Ag4Zn4Al3GaTe12 (P1)

Ag4Zn4Al3GaTe12 was built from AgZnGaTe3 (Cm; itself a constructed crystal) by replacing 75% of the Ga by Al in an ordered pattern.

How was it computed?
Our DFT code relaxed the cell in HSE06, with our DFT code's soft PAW datasets, plane waves to 420 eV, Gaussian smearing of 0.02 eV. A copy was also relaxed with r2SCAN (our DFT code).

Computing times, on virtual CPUs of a shared AMD EPYC server
Method | k-points | One run
HSE06 (our DFT code) | 3×2×2 | 1.9 min on 6 CPUs
r2SCAN (our DFT code) | 3×2×2 | 2.3 min on 2 CPUs
TM (VASP) | 3×2×2 | not given
r2SCAN+D4+SOC (our DFT code) | 3×2×2 | 1.7 min on 8 CPUs
One run is the wall time to compute the 24-atom cell from scratch, at fixed geometry with those k-points, plus any analysis of its bands, orbitals and charges, which differs between methods.

Spin-orbit coupling is left out of the properties listed below, though the crystal holds Te.

Where are the atoms?
The crystal is triclinic (P1). Its primitive cell in POSCAR format:
Ag4Zn4Al3GaTe12
1.0
-2.712 -4.3596 5.7149
-7.3069 6.5389 0.0339
-4.5953 -6.539 -5.6804
Zn Al Ga Ag Te
4 3 1 4 12
Direct
0.2498 0.0832 0.5832
0.501 0.8337 0.8334
0.7517 0.5845 0.083
0.0002 0.3334 0.3335
0.99 0.6618 0.6683
0.2395 0.4115 0.9186
0.4898 0.1616 0.1688
0.7369 0.9105 0.4192
0.9977 0.9999 0.001
0.2474 0.7496 0.2503
0.4979 0.4986 0.501
0.7477 0.25 0.7513
0.0512 0.8559 0.4886
0.3011 0.6062 0.7392
0.5507 0.3568 0.9897
0.8009 0.1063 0.2387
0.0776 0.1919 0.8067
0.3278 0.9422 0.0565
0.5756 0.6901 0.3064
0.8279 0.442 0.557
0.5557 0.0123 0.6417
0.807 0.7616 0.8901
0.0564 0.511 0.1403
0.3061 0.2609 0.3904

What is known of its stability?
At 0 K, the machine-learned potential PET-OMat-S finds no imaginary vibration in a supercell of 48 atoms.

What does the calculation predict?
Band gap (eV): HSE06 gives 1.29, r2SCAN gives 0.88
Formation energy (eV/atom): HSE06 gives −0.504, r2SCAN gives −0.447
Volume per atom (Å³): HSE06 gives 30.27, r2SCAN gives 30.05
Harmonic-mean electron mass (m_e): HSE06 gives 0.141, r2SCAN gives 0.135

In HSE06 the gap is nearly direct in this ordered cell. Local-orbital LDA in the program SIESTA disagrees on the band gap, giving 0.28 eV. PBEsol in our DFT code disagrees on the band gap, giving 0.46 eV. The hybrid DD-RSH-CAM in the program VASP has no result, as it needs a permittivity, and no sound one was reached.